Relaxed surfaces of Sc2SnTe4 (R-3m)

Miller indices refer to the conventional cell with roughly a = 4.2 Å, c = 41.2 Å. A slab's termination, or an adsorbate's site, needn't be the most stable one. Unless it was free, the lattice is the bulk crystal's, which may come from another functional.

A (0001) slab (Sc2SnTe4), relaxed in r2SCAN+rVV10:
7
Lattice="4.2228 0 0 -2.1114 3.657 0 0 0 25.5053" pbc="T T F"
Te 0 0 7.452
Sc 0 2.438 8.916
Te 2.111 1.219 10.793
Sn 0 0 12.753
Te 0 2.438 14.712
Sc 2.111 1.219 16.589
Te 0 0 18.054
